Relaxed surfaces of V2O5 (Pnma)

Miller indices refer to the conventional cell with roughly a = 7.9 Å, b = 6.5 Å, c = 7.3 Å. A slab's termination, or an adsorbate's site, needn't be the most stable one. Unless it was free, the lattice is the bulk crystal's, which may come from another functional.

A (011) slab (60 O and 24 V atoms), relaxed in r2SCAN with the first 44 atoms held:
84
Lattice="7.9499 0 0 0 9.9091 0 0 0 31.3673" pbc="T T F"
O 4.402 2.47 11.956
O 7.523 7.424 11.956
O 6.971 0.045 12.178
O 2.996 0.077 12.151
O 0.979 5.031 12.151
O 4.954 5 12.178
V 3.027 1.731 12.59
V 0.948 6.686 12.59
V 7.001 0.229 13.88
V 4.923 5.184 13.88
O 2.996 1.915 14.292
O 6.971 1.884 14.319
O 4.954 6.839 14.319
O 0.979 6.87 14.292
O 3.548 4.445 14.514
O 0.427 9.4 14.514
O 6.272 4.384 14.567
O 5.653 9.338 14.567
O 1.107 3.575 15.261
O 2.868 8.53 15.261
V 2.588 3.17 15.609
V 1.387 8.124 15.609
V 6.563 2.997 15.758
V 5.362 7.951 15.758
O 5.082 2.592 16.106
O 6.843 7.546 16.106
O 2.297 1.783 16.8
O 1.678 6.738 16.8
O 7.523 1.721 16.853
O 4.402 6.676 16.853
O 2.996 4.283 17.049
O 0.979 9.237 17.049
O 6.971 4.252 17.075
O 4.954 9.206 17.075
V 0.948 0.983 17.488
V 3.027 5.937 17.488
V 7.001 4.436 18.777
V 4.923 9.39 18.777
O 4.954 1.136 19.216
O 0.979 1.167 19.19
O 2.996 6.121 19.19
O 6.971 6.09 19.216
O 0.427 3.697 19.412
O 3.548 8.652 19.412
O 4.917 0.815 7.368
O 7.008 5.769 7.368
V 4.84 0.832 8.935
V 7.085 5.787 8.935
O 4.769 2.494 9.48
O 0.464 4.647 9.471
O 7.155 7.448 9.48
O 3.511 9.602 9.471
O 6.301 0.093 9.586
O 5.624 5.047 9.586
O 2.903 4.404 10.415
O 1.072 9.358 10.415
V 5.325 3.726 10.742
V 6.6 8.68 10.742
V 1.418 4.008 10.793
V 2.557 8.963 10.793
O 6.797 3.259 11.085
O 5.128 8.214 11.085
O 1.695 2.422 11.688
O 2.28 7.377 11.688
O 5.67 3.745 19.679
O 6.255 8.699 19.679
O 2.822 2.908 20.282
O 1.153 7.862 20.282
V 5.393 2.159 20.574
V 1.35 2.441 20.625
V 6.532 7.113 20.574
V 2.625 7.396 20.625
O 6.878 1.763 20.953
O 5.047 6.717 20.953
O 1.649 1.119 21.781
O 2.326 6.074 21.781
O 4.439 1.52 21.896
O 0.795 3.673 21.887
O 7.486 6.474 21.896
O 3.18 8.627 21.887
V 3.11 0.38 22.433
V 0.865 5.334 22.433
O 3.033 0.398 24
O 0.942 5.352 24

A (010) slab (40 O and 16 V atoms), relaxed in r2SCAN with the first 24 atoms held:
56
Lattice="7.5174 0 0 0 7.9499 0 0 0 27.0659" pbc="T T F"
V 0.89 0.948 11.919
O 4.99 1.107 11.919
O 7.352 2.297 11.919
V 5.524 2.588 11.919
O 3.843 3.548 11.919
V 2.869 4.923 11.919
O 6.286 5.082 11.919
O 3.924 6.272 11.919
V 5.752 6.563 11.919
O 7.434 7.523 11.919
O 1.859 0.979 13.33
O 1.9 4.954 13.33
O 5.618 2.996 13.736
O 5.659 6.971 13.736
O 0.084 0.427 15.147
V 1.765 1.387 15.147
O 3.593 1.678 15.147
O 1.231 2.868 15.147
V 4.648 3.027 15.147
O 3.675 4.402 15.147
V 1.993 5.362 15.147
O 0.165 5.653 15.147
O 2.528 6.843 15.147
V 6.628 7.001 15.147
O 5.571 2.893 7.39
O 5.705 6.868 7.39
O 0.345 0.313 8.324
O 3.369 1.533 8.25
O 3.413 4.288 8.324
O 0.389 5.508 8.25
V 4.514 2.905 8.548
V 6.762 6.88 8.548
V 1.716 1.337 8.838
O 1.132 2.809 8.8
V 2.042 5.312 8.838
O 2.627 6.784 8.8
O 5.396 2.9 10.089
O 5.881 6.875 10.089
O 1.96 0.983 10.563
O 1.799 4.958 10.563
O 5.719 2.992 16.503
O 5.557 6.967 16.503
O 1.637 1.075 16.977
O 2.122 5.05 16.977
V 5.475 2.638 18.228
V 5.801 6.613 18.228
O 4.891 1.166 18.266
O 6.385 5.141 18.266
V 0.755 1.07 18.518
V 3.003 5.045 18.518
O 4.104 3.662 18.742
O 7.172 7.636 18.742
O 7.128 2.442 18.816
O 4.148 6.417 18.816
O 1.813 1.082 19.676
O 1.946 5.057 19.676

A (112) slab (80 O and 32 V atoms), relaxed in r2SCAN with the first 60 atoms held:
112
Lattice="10.2411 0 0 2.1017 12.5289 0 0 0 30.1136" pbc="T T F"
V 10.589 4.566 11.731
O 4.902 3.763 12.035
O 9.542 3.253 12.065
O 7.064 5.807 12.235
O 10.145 0.731 12.342
V 3.855 2.45 12.369
V 8.214 6.875 12.368
V 2.871 11.787 12.449
O 4.769 1.008 12.498
O 10.149 8.59 12.702
O 1.804 10.509 12.707
O 1.416 4.675 13.03
O 2.52 8.037 13.072
O 7.385 8.265 13.294
O 8.558 11.72 13.304
V 9.316 2.009 13.417
V 11.3 9.016 13.689
O 2.99 2.76 13.813
O 3.918 11.834 13.803
O 7.854 2.988 14.035
O 8.959 6.35 14.077
O 8.571 0.516 14.399
O 10.466 2.436 14.405
O 5.606 10.017 14.608
V 2.161 4.151 14.738
V 6.519 8.575 14.738
V 9.605 11.767 14.658
O 10.471 10.294 14.765
O 3.311 5.218 14.871
O 11.074 7.772 15.042
O 5.473 7.262 15.072
O 2.994 9.816 15.242
O 6.075 4.74 15.349
V 10.027 6.459 15.375
V 4.144 10.884 15.375
V 6.941 3.267 15.456
O 10.94 5.017 15.505
O 3.978 0.07 15.708
O 5.873 1.989 15.714
O 7.587 8.684 16.037
O 8.692 12.047 16.079
O 2.387 3.2 16.311
O 3.315 12.274 16.301
V 5.246 6.018 16.424
V 5.128 0.497 16.696
O 7.988 3.314 16.81
O 9.161 6.77 16.82
O 3.785 6.997 17.042
O 4.889 10.359 17.083
O 4.501 4.525 17.406
O 6.397 6.445 17.412
O 9.676 1.498 17.615
V 0.348 0.055 17.745
V 3.434 3.248 17.665
V 8.332 8.16 17.745
O 4.299 1.774 17.772
O 9.482 9.227 17.878
O 7.004 11.782 18.049
O 11.644 11.271 18.079
V 5.957 10.469 18.382
O 5.303 0.221 7.464
O 7.695 7.398 8.14
O 1.713 2.694 8.294
V 4.693 0.328 8.908
O 5.566 11.638 9.136
O 4.011 1.925 9.171
O 5.966 9.053 9.369
V 2.607 3.073 9.514
O 3.875 4.469 9.458
V 6.906 7.606 9.482
O 5.98 6.016 9.865
O 8.084 12.494 10.148
O 1.335 4.208 10.348
O 2.045 8.154 10.367
V 5.323 10.421 10.465
V 4.816 5.101 10.703
O 8.024 7.767 10.811
O 3.834 11.485 11.075
O 2.638 2.211 11.238
O 4.431 9.025 11.344
O 3.805 6.191 11.439
V 3.141 7.92 11.481
O 6.49 10.752 11.474
O 9.706 6.001 11.597
V 6.208 0.233 11.852
O 7.392 1.287 11.937
O 7.053 1.219 18.177
V 8.236 2.272 18.261
O 6.84 9.033 18.517
O 10.056 4.283 18.639
V 3.164 7.114 18.633
O 2.5 8.843 18.674
O 1.874 6.009 18.77
O 1.566 0.295 18.876
O 2.471 3.55 19.038
O 8.522 7.267 19.302
V 11.731 9.933 19.41
V 0.982 4.614 19.648
O 4.26 6.881 19.747
O 4.97 10.826 19.766
O 8.462 2.54 19.965
O 10.566 9.018 20.249
V 9.64 7.429 20.631
V 3.698 11.961 20.599
O 10.58 5.981 20.744
O 2.43 10.565 20.656
O 0.193 0.58 20.943
O 0.739 3.396 20.978
V 9.751 2.177 21.205
O 4.592 12.341 21.82
O 8.851 7.637 21.974
O 9.141 2.284 22.649
